Relaxed structures: NaHf2N3

Biaxial strain was applied to NaHf2N3 in the (0001) plane. Positive strain is tensile. Indices refer to the conventional cell of the ordered crystal (P-3m1). The atoms and the rest of the lattice relaxed, so that the only stress is the imposed one.

NaHf2N3 (P-3m1), relaxed in HSE06 (our DFT code):
{"group": "P-3m1", "cell": {"a": 3.24, "c": 8.334}, "sites": [["Hf", "2d", "1/3", "2/3", 0.3294], ["N", "1b", 0, 0, 0.5], ["N", "2d", "1/3", "2/3", 0.7865], ["Na", "1a", 0, 0, 0]]}

NaHf2N3 (P-3m1), relaxed in BLYP (VASP):
{"group": "P-3m1", "cell": {"a": 3.281, "c": 8.454}, "sites": [["Hf", "2d", "1/3", "2/3", 0.3292], ["N", "1b", 0, 0, 0.5], ["N", "2d", "1/3", "2/3", 0.7859], ["Na", "1a", 0, 0, 0]]}

NaHf2N3 (P-3m1), relaxed in vdW-DF3-opt2 (Quantum ESPRESSO):
{"group": "P-3m1", "cell": {"a": 3.241, "c": 8.307}, "sites": [["Hf", "2d", "1/3", "2/3", 0.3294], ["N", "1b", 0, 0, 0.5], ["N", "2d", "1/3", "2/3", 0.7882], ["Na", "1a", 0, 0, 0]]}

NaHf2N3 (P-3m1), -0.5% biaxial strain in the (0001) plane, relaxed in HSE06 (our DFT code):
{"group": "P-3m1", "cell": {"a": 3.223, "c": 8.348}, "sites": [["Hf", "2d", "1/3", "2/3", 0.3294], ["N", "1b", 0, 0, 0.5], ["N", "2d", "1/3", "2/3", 0.7871], ["Na", "1a", 0, 0, 0]]}

NaHf2N3 (P-3m1), -0.5% biaxial strain in the (0001) plane, relaxed in PBEsol (Quantum ESPRESSO):
{"group": "P-3m1", "cell": {"a": 3.216, "c": 8.317}, "sites": [["Hf", "2d", "1/3", "2/3", 0.3299], ["N", "1b", 0, 0, 0.5], ["N", "2d", "1/3", "2/3", 0.7879], ["Na", "1a", 0, 0, 0]]}

NaHf2N3 (P-3m1), -0.5% biaxial strain in the (0001) plane, relaxed in r2SCAN (our DFT code):
{"group": "P-3m1", "cell": {"a": 3.222, "c": 8.33}, "sites": [["Hf", "2d", "1/3", "2/3", 0.329], ["N", "1b", 0, 0, 0.5], ["N", "2d", "1/3", "2/3", 0.7884], ["Na", "1a", 0, 0, 0]]}

NaHf2N3 (P-3m1), -0.5% biaxial strain in the (0001) plane, relaxed in BLYP (VASP):
{"group": "P-3m1", "cell": {"a": 3.265, "c": 8.467}, "sites": [["Hf", "2d", "1/3", "2/3", 0.3292], ["N", "1b", 0, 0, 0.5], ["N", "2d", "1/3", "2/3", 0.7865], ["Na", "1a", 0, 0, 0]]}

NaHf2N3 (P-3m1), -0.5% biaxial strain in the (0001) plane, relaxed in vdW-DF3-opt2 (Quantum ESPRESSO):
{"group": "P-3m1", "cell": {"a": 3.225, "c": 8.324}, "sites": [["Hf", "2d", "1/3", "2/3", 0.3294], ["N", "1b", 0, 0, 0.5], ["N", "2d", "1/3", "2/3", 0.7889], ["Na", "1a", 0, 0, 0]]}

NaHf2N3 (P-3m1), +0.5% biaxial strain in the (0001) plane, relaxed in HSE06 (our DFT code):
{"group": "P-3m1", "cell": {"a": 3.256, "c": 8.32}, "sites": [["Hf", "2d", "1/3", "2/3", 0.3294], ["N", "1b", 0, 0, 0.5], ["N", "2d", "1/3", "2/3", 0.7859], ["Na", "1a", 0, 0, 0]]}

NaHf2N3 (P-3m1), +0.5% biaxial strain in the (0001) plane, relaxed in PBEsol (Quantum ESPRESSO):
{"group": "P-3m1", "cell": {"a": 3.248, "c": 8.285}, "sites": [["Hf", "2d", "1/3", "2/3", 0.3299], ["N", "1b", 0, 0, 0.5], ["N", "2d", "1/3", "2/3", 0.7865], ["Na", "1a", 0, 0, 0]]}

NaHf2N3 (P-3m1), +0.5% biaxial strain in the (0001) plane, relaxed in r2SCAN (our DFT code):
{"group": "P-3m1", "cell": {"a": 3.254, "c": 8.301}, "sites": [["Hf", "2d", "1/3", "2/3", 0.3289], ["N", "1b", 0, 0, 0.5], ["N", "2d", "1/3", "2/3", 0.7871], ["Na", "1a", 0, 0, 0]]}

NaHf2N3 (P-3m1), +0.5% biaxial strain in the (0001) plane, relaxed in BLYP (VASP):
{"group": "P-3m1", "cell": {"a": 3.297, "c": 8.441}, "sites": [["Hf", "2d", "1/3", "2/3", 0.3292], ["N", "1b", 0, 0, 0.5], ["N", "2d", "1/3", "2/3", 0.7852], ["Na", "1a", 0, 0, 0]]}

NaHf2N3 (P-3m1), +0.5% biaxial strain in the (0001) plane, relaxed in vdW-DF3-opt2 (Quantum ESPRESSO):
{"group": "P-3m1", "cell": {"a": 3.257, "c": 8.292}, "sites": [["Hf", "2d", "1/3", "2/3", 0.3294], ["N", "1b", 0, 0, 0.5], ["N", "2d", "1/3", "2/3", 0.7876], ["Na", "1a", 0, 0, 0]]}

NaHf2N3 (P-3m1), +1% biaxial strain in the (0001) plane, relaxed in HSE06 (our DFT code):
{"group": "P-3m1", "cell": {"a": 3.272, "c": 8.306}, "sites": [["Hf", "2d", "1/3", "2/3", 0.3294], ["N", "1b", 0, 0, 0.5], ["N", "2d", "1/3", "2/3", 0.7852], ["Na", "1a", 0, 0, 0]]}

NaHf2N3 (P-3m1), +1% biaxial strain in the (0001) plane, relaxed in PBEsol (Quantum ESPRESSO):
{"group": "P-3m1", "cell": {"a": 3.264, "c": 8.27}, "sites": [["Hf", "2d", "1/3", "2/3", 0.3299], ["N", "1b", 0, 0, 0.5], ["N", "2d", "1/3", "2/3", 0.7859], ["Na", "1a", 0, 0, 0]]}

NaHf2N3 (P-3m1), +1% biaxial strain in the (0001) plane, relaxed in r2SCAN (our DFT code):
{"group": "P-3m1", "cell": {"a": 3.271, "c": 8.286}, "sites": [["Hf", "2d", "1/3", "2/3", 0.3289], ["N", "1b", 0, 0, 0.5], ["N", "2d", "1/3", "2/3", 0.7865], ["Na", "1a", 0, 0, 0]]}

NaHf2N3 (P-3m1), +1% biaxial strain in the (0001) plane, relaxed in BLYP (VASP):
{"group": "P-3m1", "cell": {"a": 3.314, "c": 8.427}, "sites": [["Hf", "2d", "1/3", "2/3", 0.3292], ["N", "1b", 0, 0, 0.5], ["N", "2d", "1/3", "2/3", 0.7846], ["Na", "1a", 0, 0, 0]]}

NaHf2N3 (P-3m1), +1% biaxial strain in the (0001) plane, relaxed in vdW-DF3-opt2 (Quantum ESPRESSO):
{"group": "P-3m1", "cell": {"a": 3.273, "c": 8.276}, "sites": [["Hf", "2d", "1/3", "2/3", 0.3293], ["N", "1b", 0, 0, 0.5], ["N", "2d", "1/3", "2/3", 0.787], ["Na", "1a", 0, 0, 0]]}

NaHf2N3 (P-3m1), +1% biaxial strain in the (0001) plane, other dimensions held, relaxed in HSE06 (our DFT code):
{"group": "P-3m1", "cell": {"a": 3.272, "c": 8.334}, "sites": [["Hf", "2d", "1/3", "2/3", 0.3297], ["N", "1b", 0, 0, 0.5], ["N", "2d", "1/3", "2/3", 0.7847], ["Na", "1a", 0, 0, 0]]}

NaHf2N3 (P-3m1), +1% biaxial strain in the (0001) plane, other dimensions held, relaxed in PBEsol (Quantum ESPRESSO):
{"group": "P-3m1", "cell": {"a": 3.264, "c": 8.301}, "sites": [["Hf", "2d", "1/3", "2/3", 0.3302], ["N", "1b", 0, 0, 0.5], ["N", "2d", "1/3", "2/3", 0.7852], ["Na", "1a", 0, 0, 0]]}

NaHf2N3 (P-3m1), +1% biaxial strain in the (0001) plane, other dimensions held, relaxed in r2SCAN (our DFT code):
{"group": "P-3m1", "cell": {"a": 3.271, "c": 8.315}, "sites": [["Hf", "2d", "1/3", "2/3", 0.3292], ["N", "1b", 0, 0, 0.5], ["N", "2d", "1/3", "2/3", 0.7859], ["Na", "1a", 0, 0, 0]]}

NaHf2N3 (P-3m1), +1% biaxial strain in the (0001) plane, other dimensions held, relaxed in BLYP (VASP):
{"group": "P-3m1", "cell": {"a": 3.314, "c": 8.454}, "sites": [["Hf", "2d", "1/3", "2/3", 0.3295], ["N", "1b", 0, 0, 0.5], ["N", "2d", "1/3", "2/3", 0.784], ["Na", "1a", 0, 0, 0]]}

NaHf2N3 (P-3m1), +1% biaxial strain in the (0001) plane, other dimensions held, relaxed in vdW-DF3-opt2 (Quantum ESPRESSO):
{"group": "P-3m1", "cell": {"a": 3.273, "c": 8.307}, "sites": [["Hf", "2d", "1/3", "2/3", 0.3297], ["N", "1b", 0, 0, 0.5], ["N", "2d", "1/3", "2/3", 0.7863], ["Na", "1a", 0, 0, 0]]}
